Relaxed structures: P-4m2 CdZnTe2(001) [zincblende (100)] on P4/nmm TmOI(001)

4 cells of CdZnTe2(001) on 5 of TmOI(001), with [010] along [120]; the film is strained by −2.8% and −2.8% in the plane and +3.3% along its normal. The learned potential PET-MAD placed the film on the substrate, for up to three pairs of terminations. DFT then relaxed up to 6 Å on each side of the interface, with the rest of the substrate held and the rest of the film rigid, and the same atoms of each slab alone.

The interface (16 Cd, 20 I, 20 O, 32 Te, 20 Tm and 16 Zn atoms), relaxed in r2SCAN+rVV10:
124
Lattice="3.8527 7.7054 0 -7.7054 3.8527 0 0 0 56" pbc="T T F"
I -5.78 3.851 6.777
I -1.927 3.851 6.777
I 1.925 3.851 6.777
I -1.927 7.704 6.777
I 1.925 7.704 6.777
Tm 0.001 1.924 8.697
Tm -3.852 5.777 8.697
Tm 0.001 5.777 8.697
Tm -3.852 9.63 8.697
Tm 0.001 9.63 8.697
O -1.926 1.925 9.812
O -7.704 3.851 9.812
O -3.851 3.851 9.812
O 0.001 3.851 9.812
O -5.778 5.777 9.812
O -1.926 5.777 9.812
O 1.927 5.778 9.812
O -3.851 7.704 9.812
O 0.001 7.704 9.812
O -1.926 9.63 9.812
Tm -5.779 3.853 10.924
Tm -1.926 3.853 10.924
Tm 1.926 3.853 10.924
Tm -1.926 7.705 10.924
Tm 1.926 7.705 10.924
I -3.853 1.926 12.816
I 0 1.926 12.816
I -3.853 5.779 12.816
I 0 5.779 12.816
I -3.853 9.632 12.816
I -5.779 3.853 16.053
I -1.926 3.853 16.053
I 1.926 3.853 16.053
I -1.926 7.705 16.053
I 1.926 7.705 16.053
Tm -3.852 5.777 17.944
Tm -0.001 5.778 17.949
Tm -3.856 9.634 17.945
Tm 0 9.629 17.948
Tm -0.002 1.929 17.951
O -0.002 0.002 19.005
O -1.927 1.926 19.014
O -3.853 3.85 19
O -0.001 3.853 19.018
O -5.779 5.778 19.005
O -1.925 5.778 19.006
O 1.923 5.779 19.005
O -3.854 7.704 18.996
O 0 7.704 19.012
O -1.928 9.632 19.001
Tm -5.779 3.851 20.061
Tm -1.934 3.852 20.067
Tm -5.774 7.703 20.061
Tm -1.932 7.709 20.059
Tm 1.928 7.704 20.067
I -3.826 5.771 21.931
I -3.882 9.616 21.93
I -3.875 1.944 21.967
I 0.015 1.912 21.985
I 0.004 5.792 21.973
Zn 0.054 6.03 25.568
Zn -5.686 4.217 25.709
Te 1.211 8.196 25.727
Te -1.11 3.871 25.756
Te -4.653 6.441 25.812
Te -2.857 9.693 25.791
Cd 0.947 3.21 27.608
Cd -2.84 5.168 27.596
Cd 2.986 7.002 27.588
Cd -0.797 8.958 27.59
Te 0.066 1.242 29.384
Te -3.778 3.216 29.382
Te 1.978 5.114 29.387
Te -1.831 7.064 29.383
Zn -1.855 2.233 30.895
Zn -5.707 4.159 30.895
Zn 0.072 6.086 30.895
Zn -3.781 8.012 30.895
Te -0.891 4.159 32.407
Te -4.744 6.086 32.407
Te 1.035 8.012 32.407
Te -2.818 9.938 32.407
Cd 1.035 3.196 34.191
Cd -2.818 5.122 34.191
Cd 2.961 7.049 34.191
Cd -0.891 8.975 34.191
Te 0.072 1.27 35.975
Te -3.781 3.196 35.975
Te 1.998 5.122 35.975
Te -1.855 7.049 35.975
Zn -1.855 2.233 37.486
Zn -5.707 4.159 37.486
Zn 0.072 6.086 37.486
Zn -3.781 8.012 37.486
Te -0.891 4.159 38.997
Te -4.744 6.086 38.997
Te 1.035 8.012 38.997
Te -2.818 9.938 38.997
Cd 1.035 3.196 40.782
Cd -2.818 5.122 40.782
Cd 2.961 7.049 40.782
Cd -0.891 8.975 40.782
Te 0.072 1.27 42.566
Te -3.781 3.196 42.566
Te 1.998 5.122 42.566
Te -1.855 7.049 42.566
Zn -1.855 2.233 44.077
Zn -5.707 4.159 44.077
Zn 0.072 6.086 44.077
Zn -3.781 8.012 44.077
Te -0.896 4.15 45.573
Te -4.739 6.096 45.574
Te 1.04 8.022 45.574
Te -2.823 9.929 45.573
Cd 1.037 3.201 47.373
Cd -2.812 5.13 47.373
Cd 2.967 7.057 47.373
Cd -0.89 8.98 47.373
Te 0.323 1.154 49.208
Zn -1.861 2.237 49.216
Te -4.043 3.331 49.202
Te 1.736 5.257 49.202
Te -1.603 6.933 49.208
Zn -3.788 8.017 49.216

The strained slab of P-4m2 CdZnTe2(001) [zincblende (100)] alone (16 Cd, 32 Te and 16 Zn atoms), relaxed in r2SCAN+rVV10:
64
Lattice="3.8527 7.7054 0 -7.7054 3.8527 0 0 0 38.4" pbc="T T F"
Te -1.028 3.891 7.484
Zn -5.711 4.156 7.457
Zn 0.067 6.083 7.458
Te -4.616 6.347 7.485
Te 1.164 8.274 7.485
Te -2.955 9.67 7.484
Cd 1.029 3.189 9.311
Cd -2.824 5.116 9.312
Cd 2.956 7.042 9.312
Cd -0.897 8.968 9.312
Te 0.072 1.26 11.101
Te -3.801 3.196 11.101
Te 1.978 5.122 11.101
Te -1.854 7.039 11.101
Zn -1.866 2.227 12.613
Zn -5.718 4.153 12.613
Zn 0.061 6.079 12.613
Zn -3.792 8.005 12.613
Te -0.902 4.153 14.124
Te -4.755 6.079 14.124
Te 1.024 8.006 14.124
Te -2.829 9.932 14.124
Cd 1.024 3.19 15.908
Cd -2.829 5.116 15.908
Cd 2.95 7.042 15.908
Cd -0.902 8.969 15.908
Te 0.061 1.263 17.692
Te -3.792 3.19 17.692
Te 1.987 5.116 17.692
Te -1.866 7.042 17.692
Zn -1.866 2.227 19.204
Zn -5.718 4.153 19.204
Zn 0.061 6.079 19.204
Zn -3.792 8.005 19.204
Te -0.902 4.153 20.715
Te -4.755 6.079 20.715
Te 1.024 8.006 20.715
Te -2.829 9.932 20.715
Cd 1.024 3.19 22.499
Cd -2.829 5.116 22.499
Cd 2.95 7.042 22.499
Cd -0.902 8.969 22.499
Te 0.061 1.263 24.283
Te -3.792 3.19 24.283
Te 1.987 5.116 24.283
Te -1.866 7.042 24.283
Zn -1.866 2.227 25.794
Zn -5.718 4.153 25.794
Zn 0.061 6.079 25.794
Zn -3.792 8.005 25.794
Te -0.907 4.144 27.29
Te -4.75 6.09 27.291
Te 1.029 8.016 27.291
Te -2.834 9.923 27.29
Cd 1.026 3.195 29.091
Cd -2.823 5.124 29.091
Cd 2.956 7.051 29.091
Cd -0.901 8.974 29.091
Te 0.312 1.147 30.926
Zn -1.873 2.231 30.933
Te -4.054 3.325 30.919
Te 1.725 5.251 30.919
Te -1.614 6.926 30.926
Zn -3.799 8.01 30.933
